Relaxed structures: P-3m1 BaMg2As2(0001) on P4mm BaTiO3(210)

4 cells of BaMg2As2(0001) on 2 of BaTiO3(210), with [1-100] along [001]; the film is strained by +4.3% and −0.5% in the plane and −0.9% along its normal. The learned potential PET-MAD placed the film on the substrate, for up to three pairs of terminations. DFT then relaxed up to 6 Å on each side of the interface, with the rest of the substrate held and the rest of the film rigid, and the same atoms of each slab alone.

The interface (24 As, 34 Ba, 24 Mg, 66 O and 22 Ti atoms), relaxed in r2SCAN+rVV10:
170
Lattice="8.0758 0 0 0 8.891 0 0 0 56" pbc="T T F"
O 1.963 1.147 7.286
O 6.001 1.147 7.286
Ba 4.011 5.435 7.419
Ba 8.049 5.435 7.419
O 3.969 2.899 8.075
O 8.007 2.899 8.075
O 1.975 7.042 8.14
O 6.013 7.042 8.14
Ti 2.055 2.573 8.263
Ti 6.093 2.573 8.263
Ba 0.012 0.02 8.718
Ba 4.05 0.02 8.718
O 1.955 4.552 8.874
O 5.993 4.552 8.874
O 1.974 1.81 9.925
O 6.012 1.81 9.925
Ti 2.047 6.312 9.85
O 3.962 6.265 9.882
Ti 6.085 6.312 9.85
O 8 6.265 9.882
Ba 0.009 3.605 10.82
Ba 4.047 3.605 10.82
O 1.954 8.04 10.768
O 5.992 8.04 10.768
O 3.939 0.886 11.648
O 7.977 0.886 11.648
Ti 2.115 0.859 11.686
Ti 6.153 0.859 11.686
O 1.971 5.321 11.687
O 6.009 5.321 11.687
O 1.974 2.667 12.557
O 6.012 2.667 12.557
Ba 0.013 7.113 12.557
Ba 4.051 7.113 12.557
O 1.974 0 13.446
O 6.012 0 13.446
Ti 2.087 4.446 13.446
O 3.953 4.446 13.446
Ti 6.125 4.446 13.446
O 7.991 4.446 13.446
Ba 0.013 1.778 14.335
Ba 4.051 1.778 14.335
O 1.974 6.224 14.335
O 6.012 6.224 14.335
O 1.974 3.556 15.224
O 6.012 3.556 15.224
Ti 2.087 8.002 15.224
O 3.953 8.002 15.224
Ti 6.125 8.002 15.224
O 7.991 8.002 15.224
O 1.974 0.889 16.113
O 6.012 0.889 16.113
Ba 0.013 5.335 16.113
Ba 4.051 5.335 16.113
Ti 2.087 2.667 17.003
O 3.953 2.667 17.003
Ti 6.125 2.667 17.003
O 7.991 2.667 17.003
O 1.974 7.113 17.003
O 6.012 7.113 17.003
Ba 0.013 0 17.892
Ba 4.051 0 17.892
O 1.974 4.446 17.892
O 6.012 4.446 17.892
O 1.974 1.778 18.781
O 6.012 1.778 18.781
Ti 2.087 6.224 18.781
O 3.953 6.224 18.781
Ti 6.125 6.224 18.781
O 7.991 6.224 18.781
Ba 0.013 3.556 19.67
Ba 4.051 3.556 19.67
O 1.974 8.002 19.67
O 6.012 8.002 19.67
Ti 2.087 0.889 20.559
O 3.953 0.889 20.559
Ti 6.125 0.889 20.559
O 7.991 0.889 20.559
O 1.974 5.335 20.559
O 6.012 5.335 20.559
Ba 0.023 7.138 21.432
O 1.977 2.7 21.485
O 6.003 2.692 21.491
Ba 4.038 7.152 21.463
O 5.983 0.032 22.267
O 1.959 0.054 22.291
Ti 2.126 4.517 22.307
Ti 6.116 4.48 22.305
O 3.965 4.443 22.375
O 7.971 4.431 22.389
Ba 4.027 1.744 23.224
Ba 0.02 1.754 23.171
O 1.97 6.188 23.18
O 5.984 6.196 23.184
O 7.984 7.969 23.97
Ti 6.157 7.946 24.097
O 3.891 7.997 24.052
Ti 2.077 7.994 24.203
O 2.1 3.617 24.325
O 6.034 3.596 24.337
O 6.152 0.88 24.876
Ba 8.018 5.408 24.984
O 1.924 0.914 25.056
Ba 4.016 5.429 25.247
O 1.858 7.017 25.727
O 5.947 7.13 25.7
Ti 6.051 2.374 25.773
Ti 1.931 2.559 25.8
O 4.207 2.413 26.012
O 0.086 2.907 26.029
Mg 1.281 7.388 27.513
Mg 5.763 7.822 27.472
Mg 4.018 1.573 27.858
Mg 0.004 3.551 27.946
As 2.528 3.641 28.274
As 6.58 1.463 28.408
As 7.3 5.997 28.581
As 3.332 8.13 28.774
Ba 1.579 1.393 30.609
Ba 5.564 3.823 30.552
Ba 1.713 5.875 30.693
Ba 5.741 8.169 30.834
As 4.327 1.482 32.775
As 0.289 3.705 32.775
As 4.327 5.928 32.775
As 0.289 8.15 32.775
Mg 7.004 1.481 33.566
Mg 2.966 3.704 33.566
Mg 7.004 5.926 33.566
Mg 2.966 8.149 33.566
Mg 4.339 1.48 35.456
Mg 0.301 3.703 35.456
Mg 4.339 5.926 35.456
Mg 0.301 8.149 35.456
As 7.017 1.481 36.248
As 2.979 3.703 36.248
As 7.017 5.926 36.248
As 2.979 8.149 36.248
Ba 1.634 1.481 38.341
Ba 5.672 3.704 38.341
Ba 1.634 5.927 38.341
Ba 5.672 8.149 38.341
As 4.327 1.482 40.433
As 0.289 3.705 40.433
As 4.327 5.928 40.433
As 0.289 8.15 40.433
Mg 7.004 1.481 41.225
Mg 2.966 3.704 41.225
Mg 7.004 5.926 41.225
Mg 2.966 8.149 41.225
Mg 4.339 1.48 43.114
Mg 0.301 3.703 43.114
Mg 4.339 5.926 43.114
Mg 0.301 8.149 43.114
As 7.017 1.481 43.906
As 2.979 3.703 43.906
As 7.017 5.926 43.906
As 2.979 8.149 43.906
Ba 1.621 1.483 45.983
Ba 5.659 3.706 45.983
Ba 1.621 5.928 45.983
Ba 5.659 8.151 45.983
As 4.319 1.48 48.148
As 0.281 3.702 48.148
As 4.319 5.925 48.148
As 0.281 8.148 48.148
Mg 6.994 1.48 48.702
Mg 2.956 3.703 48.702
Mg 6.994 5.926 48.702
Mg 2.956 8.148 48.702

The strained slab of P-3m1 BaMg2As2(0001) alone (24 As, 12 Ba and 24 Mg atoms), relaxed in r2SCAN+rVV10:
60
Lattice="8.0758 0 0 0 8.891 0 0 0 34.56" pbc="T T F"
Mg 4.366 1.488 6.92
Mg 0.328 3.711 6.92
Mg 4.366 5.934 6.92
Mg 0.328 8.157 6.92
As 7.042 1.485 7.471
As 3.004 3.708 7.471
As 7.042 5.931 7.471
As 3.004 8.153 7.471
Ba 1.669 1.488 9.636
Ba 5.707 3.711 9.636
Ba 1.669 5.933 9.636
Ba 5.707 8.156 9.636
As 4.351 1.489 11.713
As 0.313 3.712 11.713
As 4.351 5.935 11.713
As 0.313 8.157 11.713
Mg 7.027 1.488 12.504
Mg 2.989 3.711 12.504
Mg 7.027 5.934 12.504
Mg 2.989 8.156 12.504
Mg 4.362 1.488 14.394
Mg 0.325 3.71 14.394
Mg 4.362 5.933 14.394
Mg 0.325 8.156 14.394
As 7.04 1.488 15.186
As 3.002 3.711 15.186
As 7.04 5.933 15.186
As 3.002 8.156 15.186
Ba 1.657 1.488 17.279
Ba 5.696 3.711 17.279
Ba 1.657 5.934 17.279
Ba 5.696 8.156 17.279
As 4.351 1.489 19.371
As 0.313 3.712 19.371
As 4.351 5.935 19.371
As 0.313 8.157 19.371
Mg 7.027 1.488 20.162
Mg 2.989 3.711 20.162
Mg 7.027 5.934 20.162
Mg 2.989 8.156 20.162
Mg 4.362 1.488 22.052
Mg 0.325 3.71 22.052
Mg 4.362 5.933 22.052
Mg 0.325 8.156 22.052
As 7.04 1.488 22.844
As 3.002 3.711 22.844
As 7.04 5.933 22.844
As 3.002 8.156 22.844
Ba 1.645 1.49 24.921
Ba 5.683 3.713 24.921
Ba 1.645 5.935 24.921
Ba 5.683 8.158 24.921
As 4.343 1.487 27.086
As 0.305 3.709 27.086
As 4.343 5.932 27.086
As 0.305 8.155 27.086
Mg 7.018 1.487 27.64
Mg 2.98 3.71 27.64
Mg 7.018 5.933 27.64
Mg 2.98 8.155 27.64

The interface (24 As, 34 Ba, 24 Mg, 66 O and 22 Ti atoms), relaxed in r2SCAN+rVV10:
170
Lattice="8.0758 0 0 0 8.891 0 0 0 56" pbc="T T F"
O 3.878 2.6 6.921
O 7.916 2.6 6.921
Ti 2.057 2.871 7.354
Ti 6.095 2.871 7.354
O 1.995 7.292 7.365
O 6.033 7.292 7.365
Ba 4.03 8.812 8.002
Ba 8.068 8.812 8.002
O 1.975 4.438 8.1
O 6.013 4.438 8.1
O 1.952 1.781 8.755
O 5.99 1.781 8.755
Ti 2.083 6.333 8.81
Ti 6.121 6.333 8.81
O 3.945 6.262 9.035
O 7.983 6.262 9.035
Ba 0.004 3.646 9.942
Ba 4.042 3.646 9.942
O 1.95 8.058 9.912
O 5.988 8.058 9.912
O 3.93 0.906 10.706
O 7.968 0.906 10.706
Ti 2.094 0.82 10.843
Ti 6.132 0.82 10.843
O 1.968 5.273 10.856
O 6.005 5.273 10.856
O 1.96 2.625 11.629
O 5.998 2.625 11.629
Ba 0.011 7.054 11.624
Ba 4.049 7.054 11.624
O 1.974 0 12.556
O 6.012 0 12.556
Ti 2.087 4.446 12.556
O 3.953 4.446 12.556
Ti 6.125 4.446 12.556
O 7.991 4.446 12.556
Ba 0.013 1.778 13.445
Ba 4.051 1.778 13.445
O 1.974 6.224 13.445
O 6.012 6.224 13.445
O 1.974 3.556 14.335
O 6.012 3.556 14.335
Ti 2.087 8.002 14.335
O 3.953 8.002 14.335
Ti 6.125 8.002 14.335
O 7.991 8.002 14.335
O 1.974 0.889 15.224
O 6.012 0.889 15.224
Ba 0.013 5.335 15.224
Ba 4.051 5.335 15.224
Ti 2.087 2.667 16.113
O 3.953 2.667 16.113
Ti 6.125 2.667 16.113
O 7.991 2.667 16.113
O 1.974 7.113 16.113
O 6.012 7.113 16.113
Ba 0.013 0 17.002
Ba 4.051 0 17.002
O 1.974 4.446 17.002
O 6.012 4.446 17.002
O 1.974 1.778 17.891
O 6.012 1.778 17.891
Ti 2.087 6.224 17.891
O 3.953 6.224 17.891
Ti 6.125 6.224 17.891
O 7.991 6.224 17.891
Ba 0.013 3.556 18.78
Ba 4.051 3.556 18.78
O 1.974 8.002 18.78
O 6.012 8.002 18.78
Ti 2.087 0.889 19.669
O 3.953 0.889 19.669
Ti 6.125 0.889 19.669
O 7.991 0.889 19.669
O 1.974 5.335 19.669
O 6.012 5.335 19.669
O 1.974 2.696 20.581
O 6.006 2.684 20.559
Ba 0.013 7.136 20.576
Ba 4.052 7.133 20.577
O 1.968 0.043 21.424
O 6.014 0.032 21.415
Ti 2.106 4.468 21.414
Ti 6.16 4.493 21.423
O 7.982 4.448 21.472
O 3.926 4.461 21.478
Ba 4.065 1.715 22.272
Ba 8.073 1.736 22.29
O 1.94 6.212 22.349
O 6 6.198 22.333
O 5.976 3.573 23.217
O 3.933 7.955 23.211
O 8.015 7.976 23.242
O 1.97 3.632 23.281
Ti 2.044 7.862 23.281
Ti 6.128 7.92 23.286
O 5.979 0.811 24.215
O 1.947 0.805 24.275
Ba 4.071 5.321 24.354
Ba 0.018 5.295 24.513
Ti 2.127 2.62 24.794
Ti 6.087 2.73 24.827
O 3.992 2.482 24.938
O 7.906 2.492 24.876
O 6.015 7.145 24.925
O 1.982 7.128 24.994
Ba 4.041 8.778 25.741
Ba 8.051 8.876 25.836
O 5.953 4.182 25.95
O 1.808 3.602 26.233
Mg 5.934 4.616 27.859
Mg 1.881 2.968 28.057
Mg 1.957 6.969 28.44
Mg 5.946 0.36 28.743
As 7.331 6.991 28.737
As 3.219 0.438 28.888
As 7.314 2.526 28.926
As 3.356 4.901 29.052
Ba 0.549 4.801 31.037
Ba 0.653 0.41 31.067
Ba 4.598 2.672 31.058
Ba 4.65 7.004 31.104
As 5.996 0.384 33.151
As 1.958 2.607 33.151
As 5.996 4.83 33.151
As 1.958 7.052 33.151
Mg 3.319 0.383 33.943
Mg 7.357 2.606 33.943
Mg 3.319 4.829 33.943
Mg 7.357 7.051 33.943
Mg 5.984 0.383 35.832
Mg 1.946 2.605 35.832
Mg 5.984 4.828 35.832
Mg 1.946 7.051 35.832
As 3.306 0.383 36.624
As 7.344 2.606 36.624
As 3.306 4.828 36.624
As 7.344 7.051 36.624
Ba 0.613 0.383 38.717
Ba 4.651 2.606 38.717
Ba 0.613 4.829 38.717
Ba 4.651 7.051 38.717
As 5.996 0.384 40.809
As 1.958 2.607 40.809
As 5.996 4.83 40.809
As 1.958 7.052 40.809
Mg 3.319 0.383 41.601
Mg 7.357 2.606 41.601
Mg 3.319 4.829 41.601
Mg 7.357 7.051 41.601
Mg 5.984 0.383 43.49
Mg 1.946 2.605 43.49
Mg 5.984 4.828 43.49
Mg 1.946 7.051 43.49
As 3.306 0.383 44.282
As 7.344 2.606 44.282
As 3.306 4.828 44.282
As 7.344 7.051 44.282
Ba 0.626 0.385 46.359
Ba 4.664 2.608 46.359
Ba 0.626 4.83 46.359
Ba 4.664 7.053 46.359
As 6.004 0.382 48.524
As 1.966 2.604 48.524
As 6.004 4.827 48.524
As 1.966 7.05 48.524
Mg 3.329 0.382 49.078
Mg 7.367 2.605 49.078
Mg 3.329 4.828 49.078
Mg 7.367 7.05 49.078
